Relaxed structures from a DFT study of the asymmetric 48.6° grain boundary (2 -5 0)/(-14 -1 8) (Σ87) in L12 Al3Sc

They can include metastable forms and reference structures, such as a clean host or a free molecule. Learned potentials proposed many of the starting structures, and made any amorphous part.

A form of the boundary (369 Al and 123 Sc atoms), relaxed in r2SCAN:
492
Lattice="12.2598 0 -0.0017 0 22.0071 0.0007 2.8721 -8.3195 32.1337" pbc="T T T"
Al 0 0 0
Al 8.188 -0.002 0.026
Sc 2.018 10.998 0.003
Sc 6.13 11.004 0
Sc 10.237 11.01 -0.003
Al 12.281 6.444 0.297
Al 4.096 6.457 0.326
Al 8.207 6.46 0.302
Al 6.114 17.451 0.421
Al 10.211 17.464 0.432
Al 2.015 17.461 0.466
Sc 2.043 1.886 0.735
Sc 6.153 1.884 0.715
Sc 10.234 1.888 0.748
Al 4.043 12.897 0.828
Al 8.17 12.905 0.808
Al 12.25 12.908 0.811
Al 2.05 8.342 1.087
Al 10.235 8.344 1.058
Al 6.148 8.36 1.097
Al 4.05 19.368 1.184
Al 8.183 19.373 1.168
Al 12.262 19.371 1.194
Al 8.203 3.797 1.43
Al 4.096 3.781 1.472
Al 12.275 3.768 1.496
Sc 2.012 14.804 1.62
Sc 6.087 14.795 1.571
Sc 10.205 14.813 1.587
Al 8.175 10.234 1.841
Al 4.063 10.226 1.878
Al 12.28 10.254 1.893
Al 6.133 21.265 1.918
Al 10.244 21.26 1.939
Al 2.042 21.251 1.951
Sc 2.055 5.688 2.222
Sc 6.131 5.707 2.2
Sc 10.263 5.686 2.18
Al 8.152 16.703 2.285
Al 4.049 16.696 2.367
Al 12.258 16.67 2.446
Al 4.107 1.122 2.645
Al 6.07 12.146 2.645
Al 8.208 1.146 2.71
Al 12.292 1.127 2.697
Al 10.259 12.177 2.717
Al 1.985 12.15 2.781
Al 8.191 7.596 2.935
Al 4.079 7.606 2.971
Al 12.296 7.578 2.987
Sc 6.102 18.603 2.985
Sc 2.029 18.6 3.141
Sc 10.24 18.613 3.087
Al 6.165 3.02 3.289
Al 2.049 3.027 3.397
Al 10.263 3.018 3.427
Al 3.997 14.053 3.517
Al 8.122 14.069 3.487
Al 12.249 13.981 3.563
Sc 10.287 9.49 3.702
Sc 2.003 9.46 3.781
Sc 6.11 9.539 3.789
Al 8.157 20.506 3.842
Al 4.097 20.473 3.868
Al 12.294 20.51 3.898
Al 8.222 4.918 4.003
Al 12.304 4.913 4.129
Al 4.094 4.986 4.097
Al 6.043 15.975 4.248
Al 8.19 11.447 4.32
Al 10.165 15.932 4.269
Al 4.002 11.375 4.44
Al 2.093 15.929 4.411
Sc 2.147 0.391 4.645
Sc 6.16 0.428 4.607
Sc 10.239 0.374 4.669
Al 12.258 11.379 4.738
Al 10.252 6.838 4.783
Al 6.071 6.906 4.841
Al 8.134 17.794 4.819
Al 2.045 6.852 4.965
Al 4.093 17.873 5.077
Al 12.259 17.9 5.11
Al 4.151 2.336 5.151
Sc 5.951 13.207 5.301
Al 12.296 2.297 5.403
Al 8.244 8.72 5.459
Sc 10.032 13.286 5.568
Al 6.142 19.69 5.611
Al 3.996 8.61 5.707
Sc 6.164 4.188 5.778
Al 12.352 8.742 5.84
Sc 2.155 13.223 5.764
Al 10.062 19.66 5.786
Al 12.222 15.225 5.927
Sc 2.221 4.172 6.037
Sc 10.214 4.247 6.018
Al 2.182 19.666 6.04
Al 7.949 15.378 6.073
Al 8.249 1.874 6.211
Al 8.093 6.201 6.404
Al 10.14 10.485 6.353
Al 4.387 15.529 6.479
Al 12.567 -0.316 6.573
Al 7.198 10.905 6.62
Al 4.275 -0.591 6.701
Al 12.242 6.143 6.684
Al 4.39 6.132 6.956
Sc 10.204 16.992 6.982
Al 4.353 10.855 7.071
Al 5.739 1.655 7.222
Sc 1.813 16.966 7.295
Al 7.662 18.407 7.276
Al 10.14 -0.35 7.435
Sc 10.115 7.819 7.438
Al 11.966 12.294 7.45
Al 2.402 1.389 7.544
Sc 6.287 8.358 7.451
Al 1.627 10.43 7.662
Al 7.109 13.591 7.686
Al 12.129 19.244 7.68
Al 12.516 3.578 7.831
Sc 4.768 18.374 7.848
Sc 7.354 -0.699 7.881
Al 8.052 4.032 7.888
Al 4.264 13.372 8.146
Al 2.092 5.948 8.153
Al 9.1 11.883 8.319
Sc 10.151 2.237 8.446
Al 5.348 3.936 8.485
Al 11.896 14.863 8.473
Al 6.824 16.301 8.557
Sc 3.463 8.435 8.78
Al 9.599 19.344 8.81
Al 11.017 10.007 8.937
Al 10.383 5.146 9.014
Al 8.115 6.707 9.005
Al 12.267 0.476 9.117
Al 1.681 13.031 9.05
Al 4.872 -1.21 9.217
Al 12.814 7.921 9.164
Sc 6.256 11.417 9.177
Al 2.628 3.529 9.3
Sc 9.067 14.554 9.338
Al 4.115 15.975 9.321
Al 7.49 1.847 9.35
Sc 2.064 -1.531 9.481
Al 5.504 6.472 9.601
Al 8.313 9.45 9.652
Sc 11.656 17.434 9.749
Al 6.876 19.023 9.782
Al 3.55 11.05 9.898
Al 9.509 -0.041 10.026
Sc 4.718 1.527 10.044
Al 11.082 12.578 10.082
Al 6.271 14.094 10.23
Al 1.545 15.604 10.257
Al 12.222 3.065 10.355
Al 8.912 17.143 10.411
Sc 7.512 4.49 10.576
Al 2.788 6.112 10.608
Sc 10.297 7.617 10.645
Al 5.626 9.058 10.622
Al 4.089 18.582 10.592
Al 11.656 -1.881 10.671
Sc 13.123 10.616 10.753
Al 6.847 -0.376 10.882
Al 2.02 1.154 10.923
Al 8.338 12.181 10.993
Sc 3.574 13.685 11.081
Al 9.554 2.63 11.196
Al 4.751 4.194 11.232
Al 12.324 5.715 11.256
Al 11.012 15.192 11.282
Sc 6.214 16.718 11.379
Al 1.451 18.27 11.463
Al 7.577 7.195 11.601
Al 2.85 8.763 11.589
Sc 8.925 -2.279 11.678
Al 4.051 -0.74 11.735
Al 10.364 10.271 11.711
Sc 11.594 0.739 11.898
Al 5.574 11.771 11.87
Al 13.092 13.307 11.923
Al 6.793 2.242 12.054
Al 8.296 14.824 12.124
Sc 2.068 3.795 12.173
Al 3.505 16.326 12.247
Al 9.632 5.311 12.283
Sc 4.847 6.846 12.426
Al 12.39 8.347 12.438
Al 10.971 17.856 12.427
Al 6.16 -2.63 12.499
Al 1.41 -1.135 12.594
Sc 7.622 9.879 12.597
Al 2.831 11.411 12.721
Al 8.886 0.374 12.818
Al 4.093 1.895 12.874
Sc 10.354 12.913 12.875
Al 5.566 14.437 13.011
Al 11.619 3.429 13.065
Sc 13.046 15.96 13.115
Al 6.841 4.942 13.222
Al 2.099 6.465 13.28
Al 8.253 17.467 13.28
Sc 3.468 -3.027 13.408
Al 9.643 7.995 13.408
Al 10.963 -1.512 13.544
Al 4.867 9.507 13.49
Al 12.385 11.019 13.611
Sc 6.147 0.006 13.683
Al 1.394 1.507 13.779
Al 7.615 12.539 13.761
Sc 8.887 3.043 13.936
Al 2.83 14.053 13.878
Al 10.324 15.574 14.038
Al 4.123 4.565 14.064
Sc 11.648 6.093 14.166
Al 5.529 17.09 14.163
Al 13.012 -3.389 14.272
Al 6.893 7.615 14.309
Al 8.222 -1.884 14.44
Sc 2.142 9.118 14.387
Al 3.429 -0.372 14.549
Al 9.659 10.64 14.521
Sc 4.876 12.16 14.642
Al 10.939 1.147 14.704
Al 6.156 2.658 14.833
Al 12.383 13.669 14.766
Al 1.4 4.184 14.946
Sc 7.594 15.194 14.919
Al 2.806 16.707 15.041
Al 8.918 5.709 15.059
Sc 10.29 -3.775 15.19
Al 4.156 7.226 15.188
Al 5.494 -2.262 15.309
Al 11.68 8.754 15.277
Al 6.919 10.265 15.407
Sc 12.986 -0.745 15.455
Al 2.151 11.78 15.524
Al 8.21 0.769 15.584
Sc 3.427 2.276 15.691
Al 9.648 13.292 15.668
Al 10.94 3.807 15.844
Al 4.863 14.811 15.796
Al 12.354 16.334 15.93
Sc 6.174 5.32 15.959
Al 7.564 -4.159 16.067
Al 13.694 6.844 16.066
Al 2.774 -2.645 16.204
Sc 8.954 8.368 16.175
Al 10.265 -1.123 16.339
Al 4.188 9.882 16.29
Sc 11.7 11.412 16.444
Al 5.479 0.396 16.467
Al 12.976 1.909 16.61
Al 6.917 12.919 16.551
Al 8.208 3.423 16.728
Sc 2.141 14.433 16.68
Al 9.633 15.951 16.826
Al 3.448 4.935 16.857
Al 10.971 6.463 16.946
Sc 4.837 17.463 16.944
Al 12.321 -3.018 17.094
Al 6.21 7.98 17.075
Sc 7.534 -1.505 17.215
Al 13.728 9.504 17.189
Al 8.971 11.03 17.301
Al 2.744 0.019 17.368
Al 4.189 12.542 17.43
Sc 10.251 1.529 17.492
Al 5.469 3.048 17.614
Al 11.699 14.061 17.585
Sc 12.985 4.571 17.747
Al 6.905 15.573 17.694
Al 8.234 6.074 17.825
Al 2.115 17.078 17.862
Al 9.599 -3.401 17.971
Sc 3.48 7.596 17.968
Al 4.804 -1.885 18.096
Al 11.005 9.124 18.07
Sc 6.241 10.645 18.199
Al 12.298 -0.365 18.256
Al 7.513 1.15 18.373
Al 13.733 12.182 18.356
Al 2.742 2.67 18.523
Sc 8.981 13.683 18.451
Al 10.261 4.181 18.645
Al 4.164 15.2 18.59
Al 5.485 5.693 18.726
Sc 11.659 16.715 18.726
Al 6.874 -3.778 18.854
Al 13.029 7.224 18.855
Al 8.287 8.747 18.912
Sc 2.082 -2.271 19.019
Al 9.562 -0.748 19.124
Al 3.509 10.26 19.069
Sc 4.773 0.776 19.259
Al 11.034 11.794 19.26
Al 6.242 13.315 19.316
Al 12.296 2.277 19.414
Sc 7.506 3.81 19.537
Al 13.717 14.823 19.541
Al 8.967 16.319 19.635
Al 4.156 -4.167 19.708
Al 2.737 5.342 19.696
Sc 10.28 6.842 19.708
Al 11.622 -2.637 19.888
Al 5.496 8.377 19.852
Al 6.831 -1.136 20.011
Sc 13.059 9.893 19.962
Al 8.334 11.447 20.081
Al 2.036 0.381 20.211
Sc 3.533 12.95 20.236
Al 9.554 1.918 20.264
Al 4.764 3.418 20.424
Al 11.077 14.429 20.399
Al 12.278 4.926 20.546
Al 7.551 6.494 20.533
Sc 6.203 15.968 20.456
Al 13.676 -4.581 20.671
Sc 8.914 -3.03 20.755
Al 4.115 -1.503 20.853
Al 2.803 7.974 20.878
Al 10.376 9.495 20.902
Al 5.573 11.059 20.938
Sc 11.553 0.004 21.053
Al 6.789 1.508 21.141
Al 13.108 12.535 21.211
Al 8.28 14.065 21.252
Sc 2.005 3.072 21.381
Al 11.038 -4.893 21.543
Al 9.501 4.631 21.512
Sc 4.83 6.071 21.489
Al 12.339 7.576 21.526
Al 3.471 15.57 21.463
Sc 7.616 9.199 21.558
Al 6.216 -3.454 21.724
Al 2.906 10.623 21.78
Al 13.583 -1.915 21.878
Al 8.856 -0.405 21.904
Al 4.045 1.111 22.052
Sc 10.409 12.162 22.091
Al 5.618 13.73 22.109
Al 11.577 2.638 22.236
Al 8.251 -5.334 22.352
Sc 3.471 -3.745 22.385
Al 6.814 4.239 22.482
Al 9.624 7.216 22.533
Sc 13.064 15.22 22.653
Al 11.013 -2.286 22.814
Sc 6.061 -0.865 22.796
Al 12.5 10.16 22.834
Al 7.638 11.842 22.784
Al 10.255 14.899 22.917
Sc 8.871 2.272 22.958
Al 2.313 5.768 22.971
Al 2.86 13.213 23.017
Al 13.447 0.658 23.084
Al 7.013 6.981 23.13
Al 4.745 8.543 23.12
Al 4.11 3.682 23.197
Al 5.529 -5.656 23.325
Sc 11.665 5.253 23.354
Al 8.303 -2.612 23.577
Al 9.78 9.753 23.649
Al 3.231 -1.174 23.661
Sc 4.977 11.452 23.688
Al 6.028 1.805 23.815
Al 10.863 0.317 23.988
Al 13.036 7.741 23.981
Al 7.075 9.657 24.246
Sc 10.36 -4.685 24.286
Al 2.612 10.111 24.303
Sc 7.774 14.388 24.254
Al 8.019 0.097 24.448
Al 2.998 -5.556 24.455
Al 13.501 3.259 24.472
Al 12.725 12.3 24.59
Al 3.161 1.395 24.684
Sc 8.84 5.33 24.683
Sc 5.013 5.87 24.697
Al 4.987 14.038 24.7
Sc 13.314 -3.277 24.84
Al 7.466 -4.718 24.858
Al 9.388 12.034 24.912
Al 10.774 2.834 25.063
Sc 4.923 -3.303 25.153
Al 10.737 7.557 25.178
Al 2.886 7.546 25.45
Al 10.853 14.28 25.434
Al 7.93 2.784 25.514
Al 2.56 14.004 25.561
Al 10.741 -1.84 25.655
Al 7.034 7.487 25.731
Al 4.987 3.203 25.782
Al 6.878 11.814 25.924
Al 12.946 -5.977 26.094
Al 7.179 -1.689 26.061
Sc 4.913 9.442 26.117
Sc 12.907 9.516 26.097
Al 2.905 -1.537 26.208
Al 5.065 -5.971 26.348
Al 2.775 4.947 26.294
Sc 12.973 0.466 26.37
Al 11.131 5.079 26.427
Sc 8.964 9.5 26.357
Al 8.986 -6.002 26.524
Sc 5.095 0.403 26.566
Al 6.883 4.968 26.676
Al 2.831 11.392 26.732
Sc 9.176 0.482 26.834
Al 2.868 -4.211 27.024
Al 10.977 11.353 26.983
Al 11.034 -4.185 27.058
Al 13.082 6.836 27.17
Al 6.994 -4.105 27.315
Al 9.057 6.782 27.294
Al 2.869 2.31 27.396
Al 4.875 6.85 27.351
Sc 4.888 13.315 27.466
Sc 8.968 13.26 27.527
Sc 12.98 13.298 27.489
Al 13.035 -2.24 27.723
Al 11.126 2.314 27.694
Al 6.938 2.241 27.814
Al 9.085 -2.287 27.886
Al 4.962 -2.244 27.865
Al 11.033 8.703 28.038
Al 2.824 8.776 28.006
Al 6.906 8.771 28.131
Al 2.833 -6.821 28.236
Al 6.971 -6.817 28.292
Al 11.03 -6.784 28.267
Sc 9.018 4.15 28.345
Sc 4.841 4.199 28.433
Sc 13.124 4.229 28.353
Al 7.006 -0.38 28.647
Al 11.13 -0.364 28.618
Al 2.879 -0.292 28.572
Al 4.865 10.67 28.707
Al 13.078 10.662 28.737
Al 8.963 10.669 28.845
Sc 4.888 -4.924 29.047
Sc 13.098 -4.911 28.994
Sc 9.025 -4.914 29.149
Al 2.831 6.11 29.147
Al 6.937 6.092 29.199
Al 11.049 6.083 29.163
Al 4.868 1.512 29.418
Al 13.143 1.539 29.353
Al 6.919 12.543 29.424
Al 2.835 12.561 29.437
Al 9.057 1.542 29.49
Al 11.02 12.567 29.49
Al 2.869 -2.982 29.689
Al 6.975 -3.014 29.849
Al 11.079 -3.008 29.767
Sc 8.996 7.981 29.935
Sc 13.073 8.001 29.912
Sc 4.864 8.003 29.954
Al 4.884 -7.571 30.195
Al 8.994 -7.577 30.217
Al 13.086 -7.562 30.183
Al 2.848 3.435 30.241
Al 6.952 3.455 30.293
Al 11.065 3.463 30.257
Sc 4.922 -1.124 30.548
Sc 13.116 -1.115 30.514
Sc 9.041 -1.106 30.564
Al 2.852 9.921 30.638
Al 6.925 9.892 30.705
Al 11.031 9.907 30.662
Al 2.866 -5.682 30.94
Al 6.945 -5.685 30.966
Al 11.077 -5.68 30.95
Al 8.979 5.329 31.037
Al 13.077 5.347 31.047
Al 4.893 5.345 31.076
Al 2.877 0.781 31.323
Al 6.957 0.783 31.326
Al 11.085 0.792 31.306
Sc 4.893 11.8 31.386
Sc 8.975 11.805 31.419
Sc 13.084 11.803 31.399
Al 4.916 -3.776 31.702
Al 9.013 -3.762 31.713
Al 13.113 -3.773 31.668
Al 2.847 7.245 31.838
Al 6.92 7.228 31.833
Al 11.031 7.231 31.808
Al 6.94 13.691 32.108
